Relaxed surfaces of LiRuO3 (C2/c)

Miller indices refer to the conventional cell with roughly a = 5.1 Å, b = 9.0 Å, c = 9.8 Å, beta = 103.2°. A slab's termination, or an adsorbate's site, needn't be the most stable one. Unless it was free, the lattice is the bulk crystal's, which may come from another functional.

A (001) slab (8 Li, 24 O and 8 Ru atoms), relaxed in r2SCAN:
40
Lattice="5.1417 0 0 2.5709 4.4965 0 0 0 32.0611" pbc="T T F"
Li 2.058 3.533 7.408
O 2.992 1.877 7.829
O 0.406 0.696 7.854
O 5.31 3.548 7.857
Ru 2.04 0.548 8.884
Ru 4.614 2.056 8.883
O 1.111 1.911 9.896
O 3.909 3.55 9.889
O 3.663 0.726 9.995
Li 2.059 3.507 10.598
Li 3.537 0.988 11.957
O 4.49 2.597 12.627
O 7.065 3.763 12.553
O 1.683 0.934 12.655
Ru 6.116 2.424 13.654
Ru 3.546 3.935 13.654
O 5.406 0.934 14.65
O 2.599 2.598 14.681
O 5.167 3.763 14.756
Li 3.551 0.99 15.34
Li 5.052 3.507 16.721
O 3.436 0.734 17.306
O 6.004 1.899 17.38
O 3.197 3.563 17.411
Ru 5.058 0.561 18.407
Ru 2.488 2.073 18.408
O 4.113 1.9 19.434
O 6.921 3.563 19.406
O 1.539 0.734 19.508
Li 5.067 3.509 20.104
Li 1.403 0.99 21.463
O 4.94 3.771 22.066
O 4.695 0.946 22.173
O 2.351 2.586 22.165
Ru 3.99 2.44 23.178
Ru 6.563 3.948 23.177
O 3.294 0.948 24.204
O 5.611 2.619 24.232
O 3.056 3.801 24.207
Li 1.404 0.964 24.653

A (112) slab (16 Li, 48 O and 16 Ru atoms), relaxed in r2SCAN:
80
Lattice="5.1795 0 0 0.9796 14.3699 0 0 0 26.1742" pbc="T T F"
O 2.344 11.63 6.182
O 0.895 4.513 7.368
Ru 3.321 11.049 7.411
O 3.696 9.217 7.472
O 4.802 11.894 7.923
Li 5.513 6.33 7.972
O 2.143 1.675 8.157
Li 4.773 13.768 8.177
Ru 1.865 3.528 8.393
O 1.556 7.774 8.667
O 3.375 4.169 9
O 2.461 10.576 9.073
O 5.187 0.142 9.228
Ru 3.168 8.716 9.246
O 4.203 7.045 9.343
Li 5.707 10.989 9.461
O 0.904 2.813 9.85
Ru 1.602 1.003 9.899
O 3.611 13.69 9.863
O 4.83 9.345 10.09
Li 3.172 5.645 10.241
Ru 0.603 7.712 10.341
Li 4.271 3.18 10.438
O 1.237 5.856 10.592
Li 2.721 11.984 10.556
O 3.273 1.517 10.795
Ru 5.205 14.236 10.893
O 2.266 8.421 10.956
O 5.887 12.35 10.964
O 0.68 0.661 11.629
O 4.139 4.658 11.706
O 5.061 7.323 12.145
O 3.597 11.128 12.127
Ru 0.598 5.501 12.38
O 1.546 3.826 12.567
Li 3.117 7.734 12.578
O 4.488 13.712 12.59
Ru 5.233 11.924 12.764
Li 0.584 2.169 12.996
O 1 10.254 12.966
O 2.24 6.086 13.208
Li 2.656 14.172 13.178
Ru 3.187 4.416 13.411
O 3.932 2.628 13.584
Li 5.303 8.606 13.596
O 1.694 12.514 13.608
Ru 2.642 10.839 13.794
O 4.823 5.213 14.048
O 3.359 9.017 14.029
O 1.58 1.309 14.545
O 4.281 11.682 14.468
O 2.533 3.99 15.21
O 0.975 7.919 15.218
Ru 3.215 2.104 15.281
O 4.167 0.453 15.379
Li 0.52 4.356 15.618
O 2.003 10.484 15.582
Li 4.149 13.161 15.737
Ru 2.637 8.628 15.833
Li 5.247 10.695 15.933
O 3.589 6.995 16.084
Ru 0.658 0.968 16.275
O 4.809 2.65 16.312
O 2.336 13.527 16.324
Li 2.712 5.351 16.714
O 4.217 9.295 16.831
O 2.253 1.828 16.946
Ru 5.251 7.625 16.928
O 0.779 5.764 17.101
O 5.044 12.171 17.174
O 1.684 8.567 17.507
Ru 1.375 12.813 17.781
O 0.118 0.295 18.017
Li 3.647 2.572 17.997
Li 2.907 10.011 18.202
O 3.618 4.446 18.252
O 4.724 7.124 18.702
Ru 5.098 5.291 18.764
O 2.345 11.828 18.806
O 0.896 4.71 19.993

A (101) slab (20 Li, 60 O and 20 Ru atoms), relaxed in r2SCAN:
100
Lattice="8.993 0 0 0 11.9691 0 0 0 24.6498" pbc="T T F"
O 5.412 1.696 7.466
O 8.077 7.681 7.466
O 1.557 5.602 7.576
O 2.939 11.587 7.576
O 5.481 5.551 7.924
O 8.008 11.535 7.924
Li 0.42 3.967 8.105
Li 4.077 9.951 8.105
Ru 3.966 0.801 8.282
Ru 6.837 0.79 8.347
Ru 0.531 6.785 8.282
Ru 6.653 6.775 8.347
O 2.742 2.344 8.358
O 7.989 2.457 8.386
O 8.088 5.393 8.418
O 1.755 8.328 8.358
O 5.501 8.441 8.386
O 5.402 11.378 8.418
Li 6.732 4.036 8.502
Li 6.758 10.02 8.502
Li 3.901 5.508 9.251
Li 0.596 11.493 9.251
O 3.751 0.999 10.146
O 0.861 3.722 10.069
O 0.746 6.983 10.146
O 3.635 9.707 10.069
O 6.928 1.1 10.165
O 0.857 1.237 10.209
Ru 2.37 2.481 10.191
O 6.562 7.085 10.165
O 3.639 7.221 10.209
Ru 2.127 8.466 10.191
Ru 8.358 2.473 10.285
Ru 5.131 8.458 10.285
O 7 3.834 10.434
O 3.632 3.944 10.385
O 6.489 9.818 10.434
O 0.864 9.928 10.385
Li 0.949 5.304 11.279
Li 3.547 11.289 11.279
Li 5.393 1.159 11.38
Li 8.096 7.143 11.38
O 2.482 2.648 12.145
O 2.015 8.633 12.145
O 8.22 2.599 12.244
O 5.335 5.253 12.249
O 5.269 8.584 12.244
O 8.154 11.238 12.249
Ru 3.809 4.032 12.325
Ru 6.817 4.032 12.325
Ru 0.688 10.016 12.325
Ru 6.672 10.016 12.325
O 5.335 2.811 12.401
O 8.22 5.464 12.406
O 8.154 8.795 12.401
O 5.269 11.449 12.406
O 2.482 5.416 12.505
O 2.015 11.4 12.505
Li 8.096 0.92 13.27
Li 5.393 6.905 13.27
Li 0.949 2.76 13.371
Li 3.547 8.744 13.371
O 7 4.23 14.216
O 6.489 10.215 14.216
O 3.632 4.12 14.265
O 0.864 10.105 14.265
O 3.639 0.842 14.441
Ru 8.358 5.59 14.365
O 0.857 6.827 14.441
Ru 5.131 11.575 14.365
O 6.562 0.979 14.485
O 0.746 1.08 14.504
Ru 2.37 5.583 14.459
O 6.928 6.963 14.485
O 3.751 7.065 14.504
Ru 2.127 11.567 14.459
O 0.861 4.342 14.581
O 3.635 10.326 14.581
Li 3.901 2.556 15.398
Li 0.596 8.54 15.398
Li 6.732 4.028 16.148
Li 6.758 10.013 16.148
O 8.088 2.67 16.231
O 5.402 8.655 16.231
Ru 6.653 1.289 16.303
O 7.989 5.607 16.264
O 2.742 5.72 16.292
Ru 6.837 7.273 16.303
O 5.501 11.591 16.264
O 1.755 11.705 16.292
Ru 0.531 1.278 16.368
Ru 3.966 7.263 16.368
Li 0.42 4.097 16.545
Li 4.077 10.081 16.545
O 5.481 2.513 16.725
O 8.008 8.497 16.725
O 1.557 2.462 17.073
O 2.939 8.446 17.073
O 8.077 0.383 17.184
O 5.412 6.367 17.184

A (13-2) slab (20 Li, 60 O and 20 Ru atoms), relaxed in r2SCAN:
100
Lattice="8.9276 0 0 1.8799 10.3601 0 0 0 26.5426" pbc="T T F"
O 6.202 0.175 7.404
O 8.99 1.911 7.479
O 4.561 10.209 7.71
Li 8.238 3.779 7.981
O 6.31 5.846 8.145
Ru 7.468 0.936 8.224
O 2.754 5.627 8.152
Ru 1.488 0.971 8.326
O 9.073 7.645 8.365
Li 4.54 8.419 8.485
O 2.621 2.578 8.56
O 6.76 2.704 8.607
O 10.762 10.13 8.567
Li 6.418 10.229 8.651
O 8.949 5.248 8.912
Ru 1.57 6.535 8.992
Ru 7.559 6.691 8.985
Li 4.571 5.262 9.269
O 2.953 7.963 9.373
O 6.334 8.33 9.358
O 4.556 1.248 10.032
O 7.278 0.86 10.111
O 1.609 1.085 10.15
Ru 3.066 2.448 10.365
Ru 6.061 2.391 10.394
O 4.54 3.717 10.47
Li 9.033 4.493 10.611
Li 9.048 9.426 10.724
O 1.637 6.532 10.848
O 7.518 6.624 10.833
O 1.755 3.693 10.976
O 7.393 3.651 10.98
O 4.647 6.615 11.055
Li 8.995 0.784 11.303
Ru 3.106 7.861 11.256
Ru 6.077 7.964 11.274
O 4.561 9.121 11.437
O 1.764 9.208 11.712
O 7.458 9.211 11.758
Li 4.611 4.95 12.149
Li 9.039 6.492 12.098
O 2.955 2.01 12.38
O 6.103 2.195 12.395
O 9.015 2.175 12.681
Ru 1.624 3.339 12.858
Ru 7.489 3.401 12.858
O 9.058 4.676 12.921
Li 2.73 0.098 12.962
O 2.969 7.552 13.181
O 6.194 7.702 13.189
O 2.996 4.623 13.353
O 6.221 4.773 13.361
Li 4.581 1.867 13.58
O 9.06 7.649 13.622
Ru 1.701 8.924 13.685
Ru 7.566 8.986 13.685
O 9.103 10.15 13.862
O 3.087 10.13 14.148
O 6.235 10.315 14.163
Li 9.079 5.833 14.445
Li 4.579 7.375 14.393
O 1.732 3.114 14.785
O 7.426 3.117 14.831
O 4.629 3.204 15.106
Li 7.243 1.181 15.24
Ru 3.113 4.361 15.269
Ru 6.084 4.464 15.287
O 4.543 5.71 15.487
O 7.435 8.632 15.567
O 1.797 8.674 15.562
O 1.672 5.701 15.71
O 7.553 5.793 15.695
Li 9.069 2.899 15.819
Li 9.084 7.832 15.932
O 4.65 8.608 16.072
Ru 3.129 9.934 16.149
Ru 6.124 9.877 16.178
O 5.701 0.88 16.392
O 8.96 1.105 16.432
O 2.754 0.717 16.511
O 2.856 3.995 17.185
O 6.237 4.362 17.17
Li 4.619 7.063 17.274
Ru 1.631 5.634 17.557
Ru 7.62 5.79 17.551
O 9.169 7.077 17.63
Li 2.772 2.096 17.892
O 2.43 9.621 17.936
O 7.355 2.195 17.976
O 6.569 9.747 17.982
Li 4.65 3.906 18.057
Ru 5.822 0.994 18.217
O 9.045 4.68 18.177
Ru 8.77 1.029 18.318
O 2.88 6.479 18.397
O 6.436 6.698 18.39
Li 9.88 8.546 18.561
O 4.629 2.116 18.833
O 7.248 0.053 19.064
O 1.108 1.79 19.139

A (132) slab (20 Li, 60 O and 20 Ru atoms), relaxed in r2SCAN:
100
Lattice="8.9276 0 0 1.7924 11.3802 0 0 0 26.282" pbc="T T F"
O 8.189 5.348 7.376
O 1.812 3.843 7.46
O 4.071 5.788 7.54
Li 3.288 7.527 8.121
O 2.15 9.099 8.222
O 8.839 10.887 8.234
O 1.887 0.18 8.344
Li 7.445 1.386 8.437
Li 1.874 2.081 8.404
Ru 9.208 4.526 8.434
Ru 3.251 4.608 8.498
O 8.913 2.735 8.98
O 3.611 2.861 9.051
Ru 3.447 10.093 9.209
Ru 9.499 9.693 9.303
O 1.753 5.305 9.441
Li 6.332 5.858 9.356
O 6.326 2.424 9.509
O 9.073 7.941 9.766
O 4.758 4.831 9.9
O 7.853 4.821 9.934
O 3.509 7.91 9.973
O 6.336 7.59 10.228
Li 6.395 11.052 10.268
O 4.876 9.937 10.375
O 1.938 10.227 10.402
Li 1.828 7.015 10.524
Ru 4.872 3.1 10.585
O 7.993 10.064 10.641
Ru 7.751 3.104 10.651
Ru 4.829 8.182 11.283
Ru 7.797 8.257 11.33
O 4.687 1.232 11.354
O 7.991 1.286 11.4
Li 1.884 4.501 11.644
O 1.903 1.021 11.691
O 9.242 3.355 11.848
Li 6.411 0.224 11.924
O 3.456 3.357 11.855
O 6.313 3.564 11.869
O 4.705 6.527 12.208
O 8.004 6.531 12.206
O 1.906 6.302 12.381
O 6.349 8.745 12.444
Li 1.835 9.722 12.368
Li 6.362 5.47 12.486
O 9.227 8.589 12.582
Ru 0.423 1.62 12.702
Ru 3.384 1.632 12.746
O 3.532 8.691 12.688
Ru 9.347 6.907 13.536
Ru 3.381 6.919 13.58
O 2.064 11.228 13.594
O 5.296 11.329 13.7
Li 6.369 3.069 13.796
O 8.175 11.174 13.838
O 1.898 2.237 13.901
Li 3.761 10.196 13.914
O 4.727 2.008 14.076
O 8.026 2.011 14.074
O 6.418 4.974 14.413
O 3.489 5.184 14.434
O 9.275 5.181 14.427
Li 6.32 8.314 14.358
Li 1.92 4.037 14.638
O 1.9 7.517 14.591
O 4.74 7.253 14.882
O 8.044 7.306 14.928
Ru 4.934 0.281 14.952
Ru 7.902 0.357 14.999
Ru 4.98 5.434 15.63
O 6.531 9.855 15.641
Ru 7.859 5.438 15.697
Li 1.975 1.523 15.758
O 3.658 9.691 15.88
O 9.648 9.981 15.907
Li 8.129 8.867 16.014
O 6.395 0.948 16.054
O 0.294 0.628 16.309
O 4.878 3.717 16.348
O 7.973 3.707 16.382
O 3.658 0.597 16.516
O 2.05 3.233 16.841
O 6.405 6.114 16.773
Li 6.399 2.681 16.926
Ru 5.025 10.226 16.979
Ru 2.149 9.826 17.073
O 9.12 5.677 17.231
O 3.818 5.803 17.302
Ru 9.48 3.93 17.784
Ru 3.523 4.012 17.848
Li 5.286 7.152 17.845
Li 1.929 6.458 17.878
O 1.917 8.359 17.938
O 5.685 9.032 18.048
O 3.446 10.819 18.06
Li 0.515 1.011 18.161
O 8.66 2.75 18.742
O 1.991 4.695 18.822
O 4.542 3.191 18.906

A (11-2) slab (12 Li, 36 O and 12 Ru atoms, net moment 4 μB), relaxed in r2SCAN:
60
Lattice="5.1795 0 0 1.1303 11.8578 0 0 0 24.6845" pbc="T T F"
O 4.906 3.537 7.037
O 0.971 5.908 7.42
Li 1.546 2.763 7.806
O 3.573 6.524 7.934
Ru 4.57 4.929 7.987
O 4.694 0.459 8.094
O 4.893 9.638 8.174
Li 1.557 9.21 8.525
O 2.781 4.018 8.639
Ru 4.343 11.265 8.71
O 2.14 1.181 8.861
Ru 2.051 5.772 8.936
Li 4.582 7.966 9.118
O 2.586 10.657 9.156
O 1.421 7.584 9.531
O 5.492 4.991 9.585
Ru 0.568 0.465 9.675
Li 3.187 2.639 9.923
O 5.095 2.168 10.301
O 5.174 11.468 10.339
O 2.813 5.916 10.739
O 3.763 8.486 10.88
Li 4.568 5.325 11.264
Ru 2.118 7.586 11.359
O 1.281 0.425 11.532
O 2.266 3.069 11.63
O 1.15 9.204 11.817
Li 3.197 0.009 12.059
Ru 0.621 2.195 12.115
O 5.664 6.798 12.145
O 4.846 3.866 12.54
Ru 4.71 8.469 12.57
Li 2.133 10.655 12.626
O 4.18 1.46 12.867
O 3.064 7.595 13.054
O 4.049 10.239 13.153
Ru 3.212 3.078 13.325
Li 0.762 5.339 13.421
O 1.568 2.178 13.804
O 2.517 4.748 13.945
O 1.287 11.054 14.345
O 5.415 8.496 14.384
Li 2.143 8.025 14.762
Ru 4.762 10.199 15.01
O 5.018 5.672 15.099
O 3.909 3.079 15.154
O 2.745 0.007 15.529
Li 0.748 2.697 15.566
Ru 3.279 4.892 15.749
O 3.19 9.482 15.824
O 2.55 6.646 16.046
Ru 2.118 11.257 15.974
Li 3.773 1.454 16.159
O 0.437 1.026 16.511
O 5.815 10.205 16.591
Ru 0.76 5.735 16.697
O 1.757 4.14 16.75
Li 3.785 7.901 16.879
O 4.36 4.756 17.264
O 5.603 7.127 17.648

A (021) slab (12 Li, 36 O and 12 Ru atoms), relaxed in r2SCAN:
60
Lattice="5.1417 0 0 -0.4455 10.5199 0 0 0 26.1065" pbc="T T F"
O 0.681 4.099 6.856
O 3.917 9.463 7.347
Li 2.004 2.711 7.785
O 4.204 6.306 7.964
Li 2.14 8.463 7.994
Ru 0.6 5.169 8.174
O 3.119 1.178 8.281
Ru 4.716 0.049 8.604
O 1.615 6.707 8.709
O 2.321 4.265 8.812
O 0.589 1.62 8.873
O 0.885 9.546 9.071
Ru 3.204 5.77 9.467
Ru 2.082 0.662 9.797
O 4.842 4.682 9.779
Li 0.568 7.983 10.173
O 3.359 10.232 10.171
Li 4.572 2.821 10.367
O 3.861 7.348 10.448
O 2.76 2.196 10.777
O 2.424 5.551 11.262
O 1.27 0.441 11.543
Li 0.618 4.88 11.648
O 1.525 8.072 11.934
Li 4.224 10.265 11.946
O 0.389 3.002 12.203
Ru 3.141 7.046 12.197
Ru 2.002 1.934 12.527
O 4.773 6.183 12.779
O 4.099 8.615 12.972
O 3.614 0.994 13.134
O 2.939 3.427 13.327
Ru 0.569 7.675 13.58
Ru 4.571 2.564 13.909
O 2.182 6.607 13.903
O 1.046 1.538 14.172
Li 3.043 9.865 14.16
Li 1.953 4.73 14.458
O 1.301 9.169 14.563
O 0.146 4.059 14.845
O -0.19 7.414 15.329
O 3.851 2.262 15.659
Li 3.141 6.789 15.739
Li 2.002 1.627 15.934
O 3.908 9.898 15.935
O 2.871 4.927 16.327
Ru 0.489 8.948 16.31
Ru 4.509 3.84 16.64
O 1.686 0.064 17.036
O 1.981 7.99 17.234
O 0.249 5.345 17.294
O 0.956 2.903 17.398
Ru 2.997 9.56 17.502
O 4.593 8.432 17.826
Ru 1.971 4.44 17.933
Li 0.43 1.147 18.112
O 3.508 3.303 18.143
Li 0.567 6.899 18.321
O 3.796 0.147 18.759
O 1.89 5.511 19.251

A (111) slab (12 Li, 36 O and 12 Ru atoms), relaxed in r2SCAN:
60
Lattice="5.1795 0 0 -1.5725 11.4127 0 0 0 25.5216" pbc="T T F"
O 1.067 4.797 7.147
O 0.189 2.145 7.412
Li -0.693 5.425 7.674
Ru 1.62 3.318 7.953
O 2.702 1.619 8.336
O 3.405 3.962 8.321
O 4.174 7.087 8.6
O -0.101 9.821 8.586
Ru 4.296 2.359 8.957
Li 3.248 10.299 8.958
Ru 0.447 8.24 9.255
Li 1.81 0.194 9.357
O 0.791 3.381 9.629
O 1.476 6.527 9.613
O 2.219 8.856 9.612
O 5.012 0.646 9.698
Ru 3.11 7.217 10.216
Li 0.516 5.108 10.611
O 3.627 2.415 10.812
O 3.817 5.581 10.933
O -0.398 8.174 10.883
O 1.134 11.212 11.101
Li 1.818 2.922 11.315
Ru 4.329 0.783 11.526
O 2.44 7.358 12.082
O 3.706 10.588 12.088
O 0.802 1.513 12.211
O 1.527 4.616 12.28
Li 0.545 7.842 12.585
Ru 3.15 5.634 12.758
Ru 0.166 11.332 12.764
Li 2.77 9.124 12.937
O 3.361 0.937 13.241
O 4.086 4.04 13.311
O -0.39 6.378 13.434
O 0.875 9.608 13.44
Ru 0.559 4.77 13.995
Li 3.07 2.631 14.207
O 2.181 5.754 14.42
O 3.714 8.792 14.639
O -0.501 11.385 14.589
O 1.261 3.138 14.71
Li 4.372 0.446 14.91
Ru 0.206 9.749 15.305
O -0.124 4.907 15.824
O 4.097 2.172 15.892
O 1.097 8.11 15.91
O 1.84 10.439 15.909
Li 3.078 5.359 16.164
Ru 2.868 8.726 16.267
Ru 0.592 3.194 16.564
Li 0.068 6.667 16.563
O 3.417 7.145 16.935
O -0.859 9.879 16.921
O 1.483 1.591 17.201
O 2.186 3.935 17.186
Ru 3.268 2.235 17.569
Li 0.401 0.128 17.847
O 4.699 3.408 18.11
O 3.821 0.757 18.375

A (13-3) slab (20 Li, 60 O and 20 Ru atoms, net moment 2.7 μB), relaxed in r2SCAN with the first 36 atoms held:
100
Lattice="8.9276 0 0 -2.5621 11.6327 0 0 0 25.5236" pbc="T T F"
O -1.488 11.626 10.706
O 4.562 3.411 10.815
Ru 3.071 4.636 10.77
Ru 6.053 4.642 10.778
O 1.755 6.034 10.97
O 7.42 5.994 10.968
Li 0.097 8.863 11.444
Li 7.135 1.485 11.623
Li 0.132 3.286 11.784
Li 4.607 7.54 11.962
O 2.95 10.37 12.437
O 6.212 10.41 12.438
Ru 1.213 0.129 12.628
Ru 4.195 0.135 12.637
O 2.704 1.36 12.592
O 2.925 4.676 12.74
O 6.192 4.778 12.7
O 0.139 10.476 12.718
O 5.56 1.484 12.824
O -0.1 1.587 12.783
O 0.123 7.419 12.806
O 0.12 4.902 12.932
Ru 1.611 6.133 12.895
Ru 7.557 6.127 12.887
O 2.978 7.485 13.085
O 6.24 7.525 13.087
Li 4.583 10.355 13.562
Li 2.693 2.976 13.74
Li 4.618 4.777 13.901
Li 0.165 9.031 14.079
O 1.07 0.228 14.554
O 4.332 0.268 14.556
Ru 5.699 1.62 14.745
O 7.19 2.851 14.709
Ru -0.246 1.626 14.754
O 1.75 6.269 14.817
O 0.03 9.631 7.661
O 6.392 7.518 7.845
O 2.755 7.749 7.814
O 6.488 1.817 8.027
Li -1.261 5.871 7.983
O -0.051 4.081 8.058
Li 7.662 0.197 8.419
Ru -1.393 8.672 8.473
Ru 1.514 8.731 8.461
Li 4.586 0.735 8.629
O 0.134 1.649 8.598
O 0.058 7.306 8.576
O 6.388 10.338 8.61
O 2.658 10.424 8.604
O 2.811 1.62 8.67
Ru 7.538 3.004 8.745
Li 1.42 0.187 8.799
Ru 1.551 2.955 8.756
O 2.712 4.46 8.9
O 6.403 4.591 8.885
Li 4.504 7.399 9.035
Li 0.165 6.359 10.134
O -1.482 8.855 10.305
O 1.628 8.938 10.297
O 4.576 11.552 10.359
O 4.522 8.984 10.471
Ru 3.062 10.306 10.471
Ru 6.056 10.264 10.52
O 7.419 3.143 10.618
O 1.697 3.16 10.631
O 4.552 5.913 10.621
O 4.355 0.161 10.695
Li 3.254 1.805 10.665
O 7.384 6.139 14.819
O 7.194 0.343 14.895
O 1.197 2.987 14.875
O 4.433 3.159 14.879
Ru 3.135 7.601 15.043
O 4.614 8.915 15.027
O 4.621 6.387 15.083
Ru 6.131 7.594 15.086
O -1.385 9.016 15.198
O 1.738 9.046 15.195
Li 0.114 11.519 15.355
Li 7.555 4.545 15.905
O 2.864 4.487 16.379
Li 4.665 10.489 16.476
O 5.154 1.623 16.625
O 0.099 1.755 16.601
Ru 1.362 3.232 16.697
Ru 4.321 3.364 16.764
Li 1.64 5.98 16.774
O 2.723 7.601 16.902
O 6.475 7.714 16.911
O 0.225 10.679 16.94
Ru -1.281 9.288 17.034
Ru 1.628 9.252 17.03
O 0.302 4.514 17.216
O 5.534 4.254 17.485
Li 4.072 0.34 17.603
O 2.826 2.406 17.583
O 6.463 10.37 17.625
O 2.786 10.385 17.668
O 0.182 8.385 17.866

A (101) slab (20 Li, 60 O and 20 Ru atoms), relaxed in r2SCAN:
100
Lattice="8.993 0 0 0 11.9691 0 0 0 24.6498" pbc="T T F"
O 7.457 1.139 7.543
O 0.942 3.222 7.458
O 3.534 9.198 7.51
O 6.088 7.209 7.732
O 3.529 1.056 7.94
Li 4.743 5.567 8.106
O 0.819 7.093 8.082
Li 8.558 11.486 8.125
Ru 8.487 2.318 8.249
Ru 2.377 2.311 8.333
O 7.285 3.878 8.296
O 0.924 0.935 8.396
O 3.57 3.91 8.378
Ru 2.089 8.264 8.41
Ru 4.981 8.388 8.367
O 0.958 9.968 8.409
O 6.2 9.951 8.423
Li 2.257 11.526 8.497
O 3.586 7.023 8.583
Li 7.98 7.229 9.015
Li 1.028 5.521 9.229
Li 5.087 1.074 9.27
O 5.384 5.277 10.015
O 2.456 2.646 10.149
O 8.273 2.551 10.111
Ru 6.894 4.038 10.12
O 8.109 11.294 10.106
O 5.405 2.792 10.202
Ru 3.889 4.024 10.248
O 2.015 8.638 10.218
O 5.197 8.598 10.22
O 8.073 8.807 10.233
O 8.233 5.5 10.262
Ru 0.603 10.014 10.3
Ru 6.595 10.075 10.253
O 2.51 5.362 10.423
O 1.967 11.38 10.438
O 5.334 11.533 10.466
Li 7.994 0.911 11.32
Li 5.424 6.854 11.268
Li 0.919 2.676 11.369
Li 3.569 8.712 11.419
O 7.015 4.212 12.066
O 3.759 4.155 12.227
O 0.878 6.799 12.221
O 6.484 10.221 12.211
O 3.628 0.849 12.294
Ru 2.363 5.571 12.325
Ru 8.351 5.583 12.251
O 0.749 10.16 12.262
Ru 2.134 11.599 12.325
O 0.737 1.046 12.423
O 0.869 4.352 12.356
O 7.005 6.949 12.439
O 3.747 7.01 12.388
O 3.619 10.371 12.429
Ru 5.139 11.587 12.399
O 6.474 0.988 12.584
Li 0.927 8.458 13.23
Li 3.577 2.525 13.281
Li 5.496 4.29 13.33
Li 8.066 10.316 13.382
O 8.155 5.637 14.184
O 2.53 5.79 14.212
O 1.987 11.808 14.227
Ru 3.894 7.156 14.35
Ru 0.607 1.176 14.402
O 8.084 2.408 14.447
Ru 6.894 7.095 14.397
O 5.416 8.363 14.417
O 2.481 8.532 14.432
O 8.293 8.572 14.43
O 5.256 11.67 14.388
Ru 6.595 1.163 14.53
O 2.04 2.555 14.501
O 5.216 2.65 14.539
O 5.381 5.876 14.544
O 8.105 11.893 14.634
Li 8.403 4.127 15.38
Li 3.469 11.649 15.42
Li 5.509 9.941 15.635
O 0.911 10.147 16.067
Li 2.239 5.644 16.153
O 3.539 7.202 16.241
O 7.289 7.219 16.226
Ru 2.407 8.906 16.24
O 0.926 1.29 16.272
Ru 2.119 2.89 16.317
O 3.572 4.266 16.254
Ru 8.509 8.782 16.283
O 6.205 1.323 16.354
Ru 5.002 2.883 16.4
Li 4.932 5.684 16.525
Li 8.746 11.603 16.544
O 3.677 10.077 16.568
O 0.968 4.144 16.71
O 7.401 9.961 16.918
O 6.032 4.062 17.107
O 0.962 7.972 17.14
O 3.554 1.979 17.192
